Relaxed structures from a DFT study of these cases:
- a 2-atom Au cluster on hydroxylated α-Al2O3(0001), with 15.3 bridging OH per nm²
- a single Au adatom on hydroxylated α-Al2O3(0001), with 15.3 bridging OH per nm²
- a 3-atom Au cluster on hydroxylated α-Al2O3(0001), with 15.3 bridging OH per nm²
- a 4-atom Au cluster on hydroxylated α-Al2O3(0001), with 15.3 bridging OH per nm²
- a 5-atom Au cluster on hydroxylated α-Al2O3(0001), with 15.3 bridging OH per nm²
- a 6-atom Au cluster on hydroxylated α-Al2O3(0001), with 15.3 bridging OH per nm²

They can include metastable forms and reference structures, such as a clean host or a free molecule. Learned potentials proposed many of the starting structures, and made any amorphous part.

A slab (Al49Au5H21O84, net moment 1 μB), relaxed in r2SCAN+rVV10 with the first 35 atoms held:
159
Lattice="12.5758 0 0 -6.2879 10.891 0 0 0 26" pbc="T T F"
Al 0.001 0 2
Al 8.085 1.556 2
Al 3.594 3.112 2
Al -0.897 4.668 2
Al 7.187 6.224 2
Al 2.696 7.78 2
Al -1.796 9.336 2
O 11.002 0.59 2.137
O 1.299 1.069 2.137
O 3.871 1.453 2.137
O 6.511 2.146 2.137
O 9.383 2.625 2.137
O -0.621 3.009 2.137
O 2.019 3.702 2.137
O 4.892 4.181 2.137
O 7.464 4.565 2.137
O -2.472 5.258 2.137
O 0.401 5.737 2.137
O 2.972 6.121 2.137
O 5.612 6.814 2.137
O -4.091 7.293 2.137
O -1.519 7.677 2.137
O 1.121 8.369 2.137
O 3.994 8.848 2.137
O 6.565 9.233 2.137
O -3.37 9.925 2.137
O -0.498 10.404 2.137
O 2.074 10.788 2.137
Al 5.39 1.038 3.002
Al 0.899 2.594 3.002
Al 8.984 4.149 3.002
Al 4.492 5.705 3.002
Al 0.001 7.261 3.002
Al -4.49 8.817 3.002
Al 3.594 10.373 3.002
Al 2.694 0.519 3.278
Al 10.781 2.075 3.278
Al 6.289 3.632 3.278
Al 1.797 5.187 3.278
Al -2.694 6.742 3.28
Al 5.391 8.298 3.279
Al 0.9 9.853 3.277
O 4.276 0.063 4.277
O 6.788 0.561 4.277
O 9.598 0.933 4.276
O -0.216 1.62 4.278
O 2.298 2.116 4.274
O 5.106 2.487 4.279
O 7.87 3.176 4.278
O 10.382 3.672 4.278
O 0.612 4.044 4.277
O 3.377 4.733 4.275
O 5.893 5.227 4.278
O 8.697 5.6 4.281
O -1.114 6.288 4.279
O 1.399 6.783 4.276
O 4.207 7.156 4.278
O 6.972 7.845 4.281
O -3.092 8.34 4.28
O -0.284 8.712 4.277
O 2.48 9.399 4.278
O 4.994 9.894 4.276
O -4.774 10.268 4.28
Al 8.089 1.555 5.143
Al 3.59 3.113 5.149
Al -1.793 9.335 5.144
Al -0.898 4.667 5.156
Al 7.186 6.224 5.158
Al 2.696 7.778 5.156
Al -6.288 10.889 5.154
Al 5.392 1.04 5.604
Al 0.892 2.598 5.608
Al 8.984 4.15 5.608
Al 4.487 5.71 5.609
Al 0.002 7.257 5.61
Al -4.492 8.814 5.614
Al 3.596 10.368 5.611
O 8.36 0.116 6.456
O 11.187 0.473 6.469
O 1.107 0.965 6.459
O 3.867 1.667 6.46
O 6.705 2.045 6.467
O 9.201 2.517 6.469
O -0.623 3.232 6.466
O 2.202 3.587 6.463
O 4.698 4.073 6.453
O 7.465 4.778 6.472
O -2.29 5.144 6.469
O 0.214 5.629 6.465
O 2.971 6.344 6.463
O 5.8 6.698 6.468
O 8.302 7.184 6.473
O -1.521 7.895 6.461
O 1.304 8.255 6.467
O 3.812 8.741 6.466
O 6.571 9.455 6.47
O -3.183 9.817 6.48
O -0.682 10.296 6.465
Al 2.673 0.53 7.371
Al 10.792 2.069 7.402
Al 6.267 3.64 7.372
Al 1.798 5.185 7.396
Al -2.693 6.733 7.403
Al 5.394 8.294 7.401
Al 0.908 9.844 7.403
Al 12.558 0.014 7.728
Al 8.087 1.548 7.696
Al 3.571 3.135 7.723
Al -0.917 4.685 7.728
Al 7.168 6.24 7.736
Al 2.678 7.797 7.728
Al -1.802 9.32 7.701
H 4.903 0.63 8.463
O 5.127 2.656 8.532
O 4.147 0.017 8.595
O 6.92 0.465 8.564
O 9.611 1.092 8.562
O -0.417 1.539 8.624
O 2.452 1.997 8.594
O 7.735 3.113 8.628
O 10.519 3.557 8.601
H 8.494 3.734 8.598
O 0.621 4.208 8.569
O 3.167 4.651 8.621
O 6.032 5.102 8.584
O 8.71 5.764 8.574
O -1.321 6.207 8.624
O 1.543 6.668 8.602
O 4.217 7.322 8.571
O 6.765 7.759 8.631
O -2.938 8.238 8.615
O -0.273 8.885 8.572
O 2.269 9.317 8.622
O 5.148 9.777 8.612
O -4.747 10.451 8.576
H 0.329 2.161 8.655
H 3.918 5.267 8.656
H -0.565 6.817 8.661
H 7.519 8.37 8.673
H 3.013 9.94 8.671
H 7.108 0.293 9.493
H 9.76 1.276 9.491
H 2.746 1.792 9.49
H 5.278 2.728 9.485
H -1.734 3.301 9.469
H 0.788 4.439 9.483
H 6.258 4.864 9.49
H 8.87 5.967 9.496
H 1.898 6.404 9.454
H 4.377 7.561 9.484
H -2.586 7.97 9.468
H -0.105 9.095 9.493
H 5.508 9.51 9.461
H -4.623 10.718 9.491
Au 4.264 0.162 10.78
Au 7.345 2.772 10.768
Au 5.804 1.49 12.446
Au -2.379 10.81 13.341
Au 7.713 3.03 13.35

A slab (Al49Au5H21O84, net moment 1 μB), relaxed in r2SCAN+rVV10 with the first 35 atoms held:
159
Lattice="12.5758 0 0 -6.2879 10.891 0 0 0 26" pbc="T T F"
Al 0.001 0 2
Al 8.085 1.556 2
Al 3.594 3.112 2
Al -0.897 4.668 2
Al 7.187 6.224 2
Al 2.696 7.78 2
Al -1.796 9.336 2
O 11.002 0.59 2.137
O 1.299 1.069 2.137
O 3.871 1.453 2.137
O 6.511 2.146 2.137
O 9.383 2.625 2.137
O -0.621 3.009 2.137
O 2.019 3.702 2.137
O 4.892 4.181 2.137
O 7.464 4.565 2.137
O -2.472 5.258 2.137
O 0.401 5.737 2.137
O 2.972 6.121 2.137
O 5.612 6.814 2.137
O -4.091 7.293 2.137
O -1.519 7.677 2.137
O 1.121 8.369 2.137
O 3.994 8.848 2.137
O 6.565 9.233 2.137
O -3.37 9.925 2.137
O -0.498 10.404 2.137
O 2.074 10.788 2.137
Al 5.39 1.038 3.002
Al 0.899 2.594 3.002
Al 8.984 4.149 3.002
Al 4.492 5.705 3.002
Al 0.001 7.261 3.002
Al -4.49 8.817 3.002
Al 3.594 10.373 3.002
Al 2.697 0.518 3.278
Al 10.779 2.075 3.278
Al 6.29 3.631 3.278
Al 1.797 5.188 3.278
Al -2.695 6.743 3.277
Al 5.391 8.298 3.281
Al 0.899 9.854 3.279
O 4.277 0.064 4.277
O 6.791 0.559 4.276
O 9.6 0.932 4.282
O -0.216 1.62 4.279
O 2.295 2.117 4.279
O 5.107 2.49 4.275
O 7.869 3.175 4.278
O 10.382 3.671 4.274
O 0.613 4.043 4.279
O 3.379 4.732 4.279
O 5.889 5.227 4.279
O 8.696 5.6 4.276
O -1.115 6.29 4.273
O 1.402 6.783 4.279
O 4.206 7.155 4.283
O 6.969 7.844 4.281
O -3.092 8.338 4.276
O -0.283 8.712 4.278
O 2.481 9.4 4.282
O 4.993 9.897 4.284
O -4.775 10.268 4.277
Al 0.005 0.001 5.148
Al 3.598 3.11 5.144
Al -0.902 4.671 5.146
Al 8.085 1.553 5.155
Al 7.186 6.222 5.157
Al 2.695 7.78 5.16
Al -1.795 9.333 5.155
Al 5.393 1.033 5.61
Al 0.899 2.597 5.607
Al 8.976 4.152 5.607
Al 4.491 5.704 5.611
Al -0.003 7.266 5.609
Al -4.49 8.812 5.61
Al 3.593 10.371 5.617
O 3.869 1.674 6.449
O 8.367 0.119 6.472
O 11.19 0.482 6.491
O 1.107 0.96 6.463
O 6.696 2.029 6.469
O 9.191 2.519 6.458
O -0.626 3.221 6.463
O 2.211 3.604 6.469
O 4.708 4.074 6.474
O 7.462 4.787 6.467
O -2.29 5.146 6.457
O 0.207 5.631 6.452
O 2.975 6.334 6.479
O 5.793 6.698 6.473
O 8.297 7.185 6.466
O -1.52 7.9 6.463
O 1.309 8.253 6.471
O 3.81 8.741 6.476
O 6.564 9.45 6.465
O -3.188 9.811 6.463
O -0.679 10.297 6.466
Al 2.703 0.509 7.396
Al 10.758 2.085 7.376
Al 6.299 3.624 7.401
Al 1.776 5.193 7.38
Al -2.695 6.742 7.394
Al 5.391 8.289 7.403
Al 0.902 9.849 7.401
Al 8.067 1.569 7.729
Al 3.593 3.106 7.7
Al -0.927 4.691 7.714
Al 7.166 6.241 7.73
Al 2.676 7.794 7.737
Al -1.815 9.354 7.726
Al 6.286 10.874 7.711
O 2.418 2.015 8.532
H 0.437 2.162 8.521
O 0.619 4.215 8.537
O 6.947 0.441 8.616
O 9.625 1.116 8.578
O -0.337 1.563 8.631
O 5.12 2.641 8.559
O 7.667 3.094 8.627
O 10.517 3.56 8.571
H 8.416 3.714 8.648
O 6.032 5.109 8.61
O 8.706 5.764 8.569
O -1.327 6.205 8.621
O 1.54 6.655 8.589
O 4.218 7.319 8.58
O 6.764 7.764 8.628
O -2.95 8.224 8.6
O -0.276 8.877 8.572
O 2.274 9.315 8.635
O 5.15 9.79 8.625
O -4.761 10.441 8.579
O -2.222 10.876 8.615
H 4.806 0.611 8.669
O 3.235 4.651 8.662
H 3.991 5.274 8.656
H -0.577 6.824 8.657
H 7.52 8.375 8.664
H 3.028 9.927 8.675
H 7.318 0.169 9.46
H 9.753 1.384 9.495
H 2.601 1.807 9.465
H 5.271 2.801 9.491
H -1.837 3.386 9.497
H 0.717 4.398 9.483
H 6.388 4.835 9.459
H 8.879 5.998 9.482
H 1.774 6.421 9.495
H 4.373 7.557 9.495
H -2.598 7.966 9.455
H -0.123 9.129 9.484
H 5.528 9.511 9.464
H -4.585 10.691 9.493
Au -0.544 1.823 10.797
Au 2.594 4.212 10.803
Au 2.15 1.645 11.677
Au 0.633 3.755 12.394
Au 10.896 2.631 12.957

A slab (Al49Au5H21O84, net moment 1 μB), relaxed in r2SCAN+rVV10 with the first 35 atoms held:
159
Lattice="12.5758 0 0 -6.2879 10.891 0 0 0 26" pbc="T T F"
Al 0.001 0 2
Al 8.085 1.556 2
Al 3.594 3.112 2
Al -0.897 4.668 2
Al 7.187 6.224 2
Al 2.696 7.78 2
Al -1.796 9.336 2
O 11.002 0.59 2.137
O 1.299 1.069 2.137
O 3.871 1.453 2.137
O 6.511 2.146 2.137
O 9.383 2.625 2.137
O -0.621 3.009 2.137
O 2.019 3.702 2.137
O 4.892 4.181 2.137
O 7.464 4.565 2.137
O -2.472 5.258 2.137
O 0.401 5.737 2.137
O 2.972 6.121 2.137
O 5.612 6.814 2.137
O -4.091 7.293 2.137
O -1.519 7.677 2.137
O 1.121 8.369 2.137
O 3.994 8.848 2.137
O 6.565 9.233 2.137
O -3.37 9.925 2.137
O -0.498 10.404 2.137
O 2.074 10.788 2.137
Al 5.39 1.038 3.002
Al 0.899 2.594 3.002
Al 8.984 4.149 3.002
Al 4.492 5.705 3.002
Al 0.001 7.261 3.002
Al -4.49 8.817 3.002
Al 3.594 10.373 3.002
Al 2.696 0.521 3.281
Al 10.781 2.076 3.28
Al 6.288 3.632 3.281
Al 1.798 5.188 3.284
Al -2.694 6.742 3.281
Al 5.391 8.296 3.28
Al 0.899 9.853 3.28
O 4.273 0.068 4.281
O 6.786 0.558 4.274
O 9.6 0.929 4.283
O -0.215 1.623 4.282
O 2.297 2.116 4.284
O 5.104 2.487 4.28
O 7.869 3.176 4.273
O 10.388 3.672 4.279
O 0.613 4.043 4.285
O 3.377 4.734 4.281
O 5.893 5.226 4.275
O 8.701 5.6 4.28
O -1.116 6.292 4.285
O 1.397 6.784 4.278
O 4.21 7.157 4.275
O 6.974 7.843 4.279
O -3.092 8.34 4.278
O -0.285 8.714 4.28
O 2.481 9.399 4.278
O 4.993 9.894 4.278
O -4.774 10.271 4.279
Al 0.002 0.001 5.139
Al 8.082 1.556 5.14
Al 2.699 7.775 5.149
Al -1.796 9.338 5.147
Al 3.595 3.118 5.163
Al -0.897 4.673 5.163
Al 7.186 6.22 5.158
Al 5.387 1.045 5.606
Al 0.906 2.606 5.614
Al 8.986 4.153 5.605
Al 4.494 5.704 5.616
Al 0 7.261 5.617
Al -4.489 8.808 5.606
Al 3.591 10.365 5.612
O 9.197 2.517 6.444
O 8.341 0.102 6.454
O 11.207 0.471 6.47
O 1.111 0.972 6.478
O 3.87 1.681 6.471
O 6.698 2.029 6.463
O -0.617 3.217 6.488
O 2.208 3.594 6.48
O 4.716 4.071 6.461
O 7.472 4.775 6.461
O -2.281 5.134 6.475
O 0.216 5.629 6.465
O 2.976 6.357 6.454
O 5.804 6.69 6.463
O 8.301 7.183 6.468
O -1.527 7.909 6.469
O 1.304 8.267 6.464
O 3.81 8.743 6.467
O 6.57 9.439 6.455
O -3.195 9.82 6.466
O -0.692 10.302 6.465
Al 2.707 0.549 7.381
Al 10.771 2.069 7.351
Al 6.307 3.631 7.4
Al 1.812 5.214 7.406
Al -2.69 6.744 7.385
Al 5.4 8.27 7.397
Al 0.876 9.841 7.387
Al 8.08 1.538 7.696
Al 3.616 3.151 7.745
Al -0.883 4.684 7.749
Al 7.186 6.202 7.741
Al 2.694 7.809 7.719
Al -1.832 9.349 7.713
Al -6.254 10.843 7.699
O 9.64 1.119 8.527
O 4.072 0.001 8.606
H 9.785 0.158 8.582
H 4.915 0.469 8.577
O 6.883 0.48 8.603
O 2.408 2.075 8.618
O 5.144 2.773 8.625
O 7.695 3.046 8.619
H 8.532 3.526 8.632
O 10.498 3.564 8.6
O 0.643 4.354 8.64
O 3.189 4.681 8.598
O 6.053 5.1 8.579
O 8.735 5.904 8.619
O -1.324 6.23 8.595
O 1.539 6.716 8.577
O 4.22 7.337 8.576
O 6.752 7.725 8.623
O -3.018 8.293 8.606
O -0.308 8.907 8.592
O 2.293 9.369 8.573
O 5.166 9.778 8.58
O -4.726 10.572 8.623
O -0.359 1.515 8.664
H 0.514 1.951 8.669
H 3.935 5.298 8.663
H -0.554 6.819 8.669
H 7.593 8.193 8.68
H -4.304 9.761 8.919
H 5.543 1.994 9.011
H 1.074 3.574 8.994
H 9.13 5.131 9.021
H 1.763 6.379 9.45
H -2.745 7.912 9.446
H 7.183 0.292 9.509
H 2.704 1.706 9.457
H -1.839 3.263 9.485
H 6.243 4.791 9.466
H 4.356 7.553 9.502
H -0.207 9.156 9.517
H 2.068 9.252 9.507
H 5.42 9.525 9.474
Au 11.36 1 10.684
Au 8.89 1.408 11.529
Au 1.088 10.12 11.747
Au 2.295 7.772 11.828
Au 3.823 9.899 11.799

A slab (Al49Au5H21O84, net moment 1 μB), relaxed in r2SCAN+rVV10 with the first 35 atoms held:
159
Lattice="12.5758 0 0 -6.2879 10.891 0 0 0 26" pbc="T T F"
Al 0.001 0 2
Al 8.085 1.556 2
Al 3.594 3.112 2
Al -0.897 4.668 2
Al 7.187 6.224 2
Al 2.696 7.78 2
Al -1.796 9.336 2
O 11.002 0.59 2.137
O 1.299 1.069 2.137
O 3.871 1.453 2.137
O 6.511 2.146 2.137
O 9.383 2.625 2.137
O -0.621 3.009 2.137
O 2.019 3.702 2.137
O 4.892 4.181 2.137
O 7.464 4.565 2.137
O -2.472 5.258 2.137
O 0.401 5.737 2.137
O 2.972 6.121 2.137
O 5.612 6.814 2.137
O -4.091 7.293 2.137
O -1.519 7.677 2.137
O 1.121 8.369 2.137
O 3.994 8.848 2.137
O 6.565 9.233 2.137
O -3.37 9.925 2.137
O -0.498 10.404 2.137
O 2.074 10.788 2.137
Al 5.39 1.038 3.002
Al 0.899 2.594 3.002
Al 8.984 4.149 3.002
Al 4.492 5.705 3.002
Al 0.001 7.261 3.002
Al -4.49 8.817 3.002
Al 3.594 10.373 3.002
Al 2.695 0.518 3.28
Al 10.78 2.073 3.28
Al 6.29 3.63 3.28
Al 1.798 5.187 3.277
Al -2.696 6.744 3.278
Al 5.39 8.299 3.281
Al 0.9 9.855 3.28
O 4.276 0.066 4.28
O 6.789 0.559 4.279
O 9.598 0.933 4.278
O -0.214 1.621 4.279
O 2.298 2.117 4.279
O 5.108 2.488 4.278
O 7.87 3.177 4.282
O 10.38 3.673 4.277
O 0.618 4.044 4.277
O 3.379 4.732 4.28
O 5.89 5.226 4.279
O 8.7 5.6 4.281
O -1.116 6.29 4.275
O 1.399 6.782 4.277
O 4.207 7.154 4.28
O 6.969 7.845 4.279
O -3.093 8.339 4.278
O -0.286 8.711 4.279
O 2.48 9.401 4.279
O 4.992 9.894 4.279
O -4.776 10.268 4.279
Al 3.598 3.11 5.144
Al -0.897 4.667 5.134
Al 0 -0.001 5.156
Al 8.088 1.554 5.156
Al 7.185 6.223 5.153
Al 2.696 7.78 5.155
Al -1.799 9.336 5.154
Al 5.393 1.034 5.613
Al 0.9 2.59 5.612
Al 8.979 4.148 5.614
Al 4.492 5.706 5.609
Al -0.002 7.268 5.601
Al -4.498 8.823 5.61
Al 3.592 10.37 5.615
O -0.629 3.228 6.449
O 0.205 5.63 6.448
O 8.362 0.12 6.465
O 11.186 0.477 6.468
O 1.116 0.964 6.468
O 3.868 1.672 6.46
O 6.697 2.033 6.468
O 9.2 2.52 6.468
O 2.214 3.597 6.473
O 4.708 4.073 6.472
O 7.464 4.79 6.468
O -2.286 5.154 6.473
O 2.97 6.333 6.468
O 5.797 6.699 6.467
O 8.292 7.189 6.46
O -1.523 7.891 6.466
O 1.308 8.257 6.458
O 3.808 8.736 6.467
O 6.563 9.457 6.465
O -3.185 9.811 6.467
O -0.683 10.292 6.466
Al 2.694 0.512 7.402
Al 10.779 2.067 7.4
Al 6.301 3.626 7.401
Al 1.78 5.193 7.371
Al -2.721 6.753 7.37
Al 5.393 8.296 7.399
Al 0.905 9.85 7.395
Al 12.553 0.018 7.73
Al 8.064 1.571 7.731
Al 3.593 3.101 7.703
Al -0.906 4.655 7.686
Al 7.165 6.241 7.728
Al 2.678 7.796 7.731
Al -1.814 9.357 7.728
O 0.636 4.215 8.536
H -0.507 6.875 8.509
O 6.932 0.439 8.602
O 9.605 1.107 8.575
O -0.426 1.543 8.621
O 2.451 2.016 8.605
O 5.122 2.653 8.568
O 7.664 3.096 8.627
O -2.036 3.574 8.608
O 3.247 4.671 8.625
O 6.034 5.114 8.606
H 4 5.299 8.58
O 8.721 5.78 8.571
O -1.252 6.24 8.6
O 1.527 6.664 8.561
O 4.217 7.309 8.565
O 6.765 7.762 8.624
O -2.943 8.219 8.594
O -0.273 8.864 8.56
O 2.27 9.313 8.626
O 5.134 9.777 8.603
O -4.769 10.442 8.576
O -2.221 10.874 8.625
H 4.82 0.596 8.665
H 0.325 2.159 8.665
H 8.418 3.706 8.669
H 7.512 8.383 8.656
H 3.023 9.926 8.667
H 7.277 0.173 9.458
H 9.773 1.342 9.488
H 2.778 1.771 9.475
H 5.279 2.853 9.492
H -1.682 3.327 9.468
H 0.742 4.416 9.481
H 6.359 4.858 9.473
H 8.853 6.013 9.493
H 1.669 6.455 9.495
H 4.369 7.497 9.491
H -2.653 7.997 9.484
H -0.097 9.044 9.484
H 5.477 9.512 9.459
H -4.609 10.681 9.489
Au 2.786 4.572 10.762
Au -1.121 5.931 10.756
Au 0.771 5.062 12.371
Au 3.028 4.091 13.304
Au -1.592 5.755 13.292

A slab (Al49Au5H21O84, net moment 1 μB), relaxed in r2SCAN+rVV10 with the first 35 atoms held:
159
Lattice="12.5758 0 0 -6.2879 10.891 0 0 0 26" pbc="T T F"
Al 0.001 0 2
Al 8.085 1.556 2
Al 3.594 3.112 2
Al -0.897 4.668 2
Al 7.187 6.224 2
Al 2.696 7.78 2
Al -1.796 9.336 2
O 11.002 0.59 2.137
O 1.299 1.069 2.137
O 3.871 1.453 2.137
O 6.511 2.146 2.137
O 9.383 2.625 2.137
O -0.621 3.009 2.137
O 2.019 3.702 2.137
O 4.892 4.181 2.137
O 7.464 4.565 2.137
O -2.472 5.258 2.137
O 0.401 5.737 2.137
O 2.972 6.121 2.137
O 5.612 6.814 2.137
O -4.091 7.293 2.137
O -1.519 7.677 2.137
O 1.121 8.369 2.137
O 3.994 8.848 2.137
O 6.565 9.233 2.137
O -3.37 9.925 2.137
O -0.498 10.404 2.137
O 2.074 10.788 2.137
Al 5.39 1.038 3.002
Al 0.899 2.594 3.002
Al 8.984 4.149 3.002
Al 4.492 5.705 3.002
Al 0.001 7.261 3.002
Al -4.49 8.817 3.002
Al 3.594 10.373 3.002
Al 2.694 0.518 3.28
Al 10.78 2.075 3.281
Al 6.291 3.631 3.279
Al 1.796 5.186 3.278
Al -2.694 6.742 3.28
Al 5.392 8.299 3.279
Al 0.898 9.855 3.278
O 4.275 0.067 4.279
O 6.789 0.559 4.279
O 9.597 0.931 4.281
O -0.215 1.621 4.282
O 2.297 2.117 4.28
O 5.107 2.489 4.279
O 7.869 3.176 4.281
O 10.382 3.669 4.278
O 0.616 4.044 4.28
O 3.378 4.732 4.279
O 5.89 5.226 4.278
O 8.699 5.598 4.278
O -1.115 6.29 4.278
O 1.399 6.785 4.277
O 4.208 7.155 4.277
O 6.971 7.844 4.28
O -3.093 8.338 4.277
O -0.284 8.713 4.279
O 2.48 9.402 4.277
O 4.992 9.893 4.279
O -4.775 10.268 4.279
Al 3.595 3.111 5.144
Al 2.697 7.781 5.137
Al 8.086 1.556 5.155
Al -0.899 4.667 5.152
Al 7.191 6.222 5.154
Al -1.801 9.334 5.152
Al -6.285 10.89 5.157
Al 5.388 1.04 5.608
Al 0.895 2.592 5.615
Al 8.981 4.147 5.615
Al 4.497 5.704 5.604
Al -0.005 7.267 5.609
Al -4.495 8.815 5.615
Al 3.596 10.373 5.609
O 8.361 0.111 6.47
O 11.187 0.476 6.468
O 1.115 0.963 6.469
O 3.864 1.673 6.459
O 6.698 2.031 6.466
O 9.199 2.513 6.468
O -0.62 3.233 6.467
O 2.208 3.595 6.478
O 4.705 4.072 6.47
O 7.461 4.785 6.464
O -2.288 5.142 6.466
O 0.208 5.631 6.451
O 2.966 6.331 6.451
O 5.798 6.7 6.463
O 8.301 7.184 6.465
O -1.521 7.901 6.463
O 1.313 8.272 6.463
O 3.807 8.737 6.466
O 6.562 9.455 6.467
O -3.188 9.81 6.468
O -0.691 10.3 6.458
Al 2.692 0.509 7.401
Al 10.786 2.071 7.4
Al 6.3 3.626 7.398
Al 1.77 5.191 7.37
Al -2.692 6.737 7.398
Al 5.402 8.293 7.404
Al 0.876 9.865 7.371
Al 12.554 0.016 7.732
Al 8.07 1.575 7.731
Al 3.587 3.097 7.704
Al -0.921 4.682 7.727
Al 7.17 6.242 7.725
Al 2.692 7.771 7.689
Al -1.821 9.35 7.726
H 4.009 5.285 8.534
O 1.534 6.68 8.549
O 4.218 7.31 8.547
O 6.937 0.439 8.593
O 9.608 1.088 8.57
O -0.423 1.537 8.628
O 2.449 2.014 8.612
O 5.119 2.651 8.567
O 7.662 3.094 8.627
O -2.044 3.551 8.609
O 0.635 4.232 8.572
O 3.246 4.673 8.615
O 6.025 5.115 8.594
O 8.707 5.763 8.569
O -1.319 6.207 8.619
H -0.566 6.821 8.648
O 6.765 7.761 8.624
O -2.941 8.22 8.61
O -0.264 8.892 8.562
O 2.339 9.341 8.622
O 5.123 9.778 8.598
H 3.098 9.965 8.585
O -4.769 10.438 8.573
O -2.221 10.874 8.62
H 4.818 0.599 8.651
H 0.329 2.15 8.672
H 8.41 3.713 8.667
H 7.516 8.376 8.665
H 7.21 0.211 9.487
H 9.774 1.3 9.489
H 2.79 1.753 9.471
H 5.283 2.857 9.488
H -1.689 3.29 9.462
H 0.768 4.496 9.49
H 6.334 4.874 9.47
H 8.872 5.993 9.483
H 1.74 6.521 9.486
H 4.329 7.432 9.493
H -2.58 7.953 9.459
H -0.128 9.102 9.492
H 5.421 9.514 9.472
H -4.604 10.657 9.49
Au 2.12 8.88 10.75
Au 2.931 4.861 10.774
Au 2.265 6.832 12.384
Au 2.643 4.403 13.31
Au 1.564 9.199 13.271

A slab (Al49Au5H21O84, net moment 1 μB), relaxed in PBEsol with the first 35 atoms held:
159
Lattice="12.5758 0 0 -6.2879 10.891 0 0 0 26" pbc="T T F"
Al 0.001 0 2
Al 8.085 1.556 2
Al 3.594 3.112 2
Al -0.897 4.668 2
Al 7.187 6.224 2
Al 2.696 7.78 2
Al -1.796 9.336 2
O 11.002 0.59 2.137
O 1.299 1.069 2.137
O 3.871 1.453 2.137
O 6.511 2.146 2.137
O 9.383 2.625 2.137
O -0.621 3.009 2.137
O 2.019 3.702 2.137
O 4.892 4.181 2.137
O 7.464 4.565 2.137
O -2.472 5.258 2.137
O 0.401 5.737 2.137
O 2.972 6.121 2.137
O 5.612 6.814 2.137
O -4.091 7.293 2.137
O -1.519 7.677 2.137
O 1.121 8.369 2.137
O 3.994 8.848 2.137
O 6.565 9.233 2.137
O -3.37 9.925 2.137
O -0.498 10.404 2.137
O 2.074 10.788 2.137
Al 5.39 1.038 3.002
Al 0.899 2.594 3.002
Al 8.984 4.149 3.002
Al 4.492 5.705 3.002
Al 0.001 7.261 3.002
Al -4.49 8.817 3.002
Al 3.594 10.373 3.002
Al 2.696 0.521 3.292
Al 10.781 2.076 3.292
Al 6.288 3.632 3.292
Al 1.798 5.188 3.296
Al -2.694 6.742 3.292
Al 5.391 8.296 3.292
Al 0.899 9.852 3.292
O 4.272 0.07 4.292
O 6.784 0.554 4.284
O 9.602 0.928 4.294
O -0.216 1.625 4.293
O 2.296 2.114 4.295
O 5.106 2.486 4.289
O 7.868 3.176 4.282
O 10.388 3.668 4.29
O 0.615 4.042 4.295
O 3.375 4.736 4.289
O 5.892 5.223 4.284
O 8.704 5.598 4.288
O -1.118 6.294 4.294
O 1.396 6.782 4.286
O 4.213 7.157 4.284
O 6.973 7.845 4.287
O -3.093 8.338 4.287
O -0.283 8.714 4.291
O 2.48 9.401 4.289
O 4.992 9.892 4.288
O -4.772 10.271 4.288
Al 0.002 0 5.154
Al 8.08 1.554 5.152
Al 3.595 3.12 5.176
Al -0.896 4.673 5.176
Al 7.186 6.219 5.172
Al 2.7 7.774 5.163
Al -1.797 9.338 5.16
Al 5.384 1.044 5.619
Al 0.907 2.604 5.628
Al 8.986 4.15 5.615
Al 4.494 5.704 5.628
Al 0 7.261 5.628
Al -4.491 8.805 5.618
Al 3.591 10.363 5.628
O 8.335 0.099 6.476
O 11.21 0.471 6.493
O 1.108 0.97 6.501
O 3.868 1.681 6.494
O 6.697 2.027 6.482
O 9.197 2.512 6.46
O -0.616 3.214 6.512
O 2.209 3.593 6.5
O 4.719 4.069 6.472
O 7.474 4.773 6.477
O -2.278 5.129 6.493
O 0.219 5.627 6.478
O 2.974 6.358 6.471
O 5.806 6.686 6.483
O 8.303 7.179 6.481
O -1.53 7.91 6.487
O 1.303 8.266 6.485
O 3.812 8.74 6.487
O 6.568 9.435 6.473
O -3.197 9.82 6.484
O -0.695 10.301 6.488
Al 2.706 0.547 7.404
Al 10.768 2.068 7.37
Al 6.309 3.632 7.422
Al 1.816 5.215 7.43
Al -2.689 6.739 7.401
Al 5.404 8.261 7.426
Al 0.869 9.836 7.413
Al 8.077 1.534 7.722
Al 2.693 7.809 7.748
Al -1.841 9.345 7.742
Al -6.253 10.832 7.726
Al 3.624 3.151 7.771
Al -0.872 4.685 7.777
Al 7.193 6.193 7.769
O 4.064 -0.001 8.646
H 9.79 0.134 8.6
H 4.94 0.439 8.634
O 6.856 0.489 8.649
O 9.645 1.111 8.555
O 7.698 3.045 8.649
O 10.48 3.569 8.632
O 3.203 4.69 8.623
O 6.044 5.094 8.609
O -1.313 6.242 8.619
O 1.528 6.716 8.61
O 4.221 7.321 8.607
O -3.05 8.294 8.637
O -0.313 8.896 8.623
O 2.293 9.383 8.601
O 5.155 9.77 8.608
O -0.341 1.511 8.722
H 0.574 1.902 8.746
O 2.381 2.084 8.653
O 5.153 2.76 8.658
H 8.569 3.494 8.676
O 0.655 4.346 8.675
H 3.963 5.316 8.672
O 8.75 5.892 8.653
H -0.527 6.836 8.673
O 6.763 7.722 8.655
H 7.629 8.178 8.7
O -4.719 10.565 8.654
H 5.585 1.927 8.921
H 1.101 3.518 8.926
H 9.169 5.065 8.946
H -4.277 9.73 8.908
H 2.701 1.695 9.488
H -1.839 3.241 9.516
H 6.267 4.748 9.487
H 1.785 6.351 9.476
H 4.342 7.557 9.542
H -2.763 7.875 9.468
H 5.423 9.519 9.511
H 7.185 0.294 9.558
H -0.195 9.152 9.555
H 2.073 9.28 9.553
Au 11.368 1.003 10.677
Au 8.947 1.288 11.658
Au 1.291 9.915 11.759
Au 2.615 7.645 11.937
Au 4.005 9.853 11.876
